Relaxed point defects in Ba2PdH4 (P1)

Each is one defect in a periodic cell, named by the atoms that it adds and removes. Nearby atoms may have rearranged, and its site needn't be the most stable one. Unless it was free, the lattice is the bulk crystal's, which may come from another functional.

One Ba vacancy (Ba31H64Pd16), relaxed in r2SCAN+rVV10:
111
Lattice="-8.124 -8.2098 0.0024 -24.4054 -8.2078 0.0055 -7.9229 -8.1087 -14.938" pbc="T T T"
Ba -20.125 -16.545 -14.905
Ba -28.236 -16.397 -14.891
Pd -21.941 -13.96 -14.074
Pd -13.931 -13.955 -14.082
Pd -26.038 -18.83 -13.983
Pd -34.107 -18.865 -13.928
H -15.596 -13.804 -13.369
H -27.724 -18.999 -13.27
H -23.623 -13.757 -13.344
H -11.458 -10.749 -13.273
H -30.344 -16.697 -13.163
H -18.076 -16.018 -13.195
H -22.112 -16.71 -13.145
H -26.179 -16.099 -13.143
H -37.237 -21.731 -12.856
H -20.958 -13.533 -12.767
H -16.924 -11.074 -12.688
H -33.202 -19.262 -12.561
Ba -30.465 -19.307 -12.501
Ba -26.393 -13.481 -12.485
Ba -14.202 -11.098 -12.484
Ba -18.271 -13.47 -12.419
Ba -26.495 -17.58 -10.992
Ba -30.546 -15.18 -11.031
Ba -22.423 -15.185 -11.039
Ba -10.253 -9.337 -10.995
H -27.825 -15.123 -10.622
H -19.738 -15.015 -10.42
H -34.795 -20.171 -10.331
H -22.488 -12.602 -10.328
H -14.376 -12.596 -10.305
H -18.473 -11.974 -10.304
H -25.078 -14.908 -10.225
H -8.807 -6.682 -10.186
H -28.934 -17.937 -9.955
H -12.715 -9.688 -9.956
H -32.209 -17.832 -9.932
H -15.985 -9.658 -9.917
Pd -30.575 -18.049 -9.524
Pd -14.347 -9.841 -9.514
Pd -26.69 -14.741 -9.409
Pd -18.471 -14.775 -9.277
Ba -24.551 -12.28 -8.673
Ba -20.476 -12.346 -8.571
Ba -16.395 -12.307 -8.604
Ba -12.325 -12.293 -8.548
H -22.371 -14.479 -8.263
H -18.35 -10.188 -8.251
H -10.268 -10.067 -8.292
H -6.157 -6.266 -8.241
H -26.442 -14.268 -7.774
H -22.434 -10.431 -7.777
H -14.381 -10.427 -7.767
H -10.177 -6.292 -7.579
Ba -32.571 -16.555 -7.453
Ba -16.377 -8.236 -7.458
Ba -28.601 -16.423 -7.41
Ba -12.39 -8.318 -7.426
Pd -34.661 -18.91 -6.579
Pd -22.592 -14.014 -6.616
Pd -18.506 -10.621 -6.593
Pd -6.384 -5.789 -6.593
H -24.884 -10.891 -6.201
H -11.908 -10.794 -6.186
H -20.935 -13.909 -5.835
H -29.147 -13.79 -5.831
H -16.932 -10.852 -5.752
H -30.6 -16.774 -5.682
H -26.515 -16.129 -5.725
H -14.394 -8.578 -5.678
H -23.692 -13.647 -5.37
H -19.737 -10.947 -5.436
H -7.495 -5.431 -5.353
Ba -18.296 -13.3 -5.061
Ba -26.436 -13.517 -5.048
Ba -22.467 -11.151 -4.985
Ba -14.23 -11.163 -4.964
H -10.316 -7.38 -3.628
Ba -30.461 -15.266 -3.531
Ba -18.266 -9.354 -3.498
Ba -14.132 -7.07 -3.541
H -27.788 -15.182 -2.981
H -22.18 -12.698 -2.854
H -18.231 -12.01 -2.821
H -6.059 -4.485 -2.823
H -16.796 -6.947 -2.691
H -26.415 -12.793 -2.581
H -23.85 -9.706 -2.519
H -12.701 -9.661 -2.462
H -15.989 -9.883 -2.327
H -20.563 -9.811 -2.302
H -8.555 -6.708 -2.342
Pd -10.2 -6.693 -2.174
Pd -22.235 -9.874 -2.054
H -11.83 -6.687 -2.127
Pd -26.47 -14.613 -2.001
Pd -14.324 -9.875 -2.049
Ba -24.283 -12.359 -1.122
Ba -8.08 -4.159 -1.074
Ba -4.059 -4.034 -1.059
Ba -20.262 -12.275 -1.037
H -30.599 -14.558 -0.78
H -14.243 -6.337 -0.768
H -18.313 -10.216 -0.677
H -26.431 -10.336 -0.619
H -10.115 -6.119 -0.579
H -26.42 -14.301 -0.277
H -22.318 -10.442 -0.268
H -6.162 -2.234 -0.253
Ba -24.392 -8.329 -0.033
Ba -16.269 -8.195 -0.008
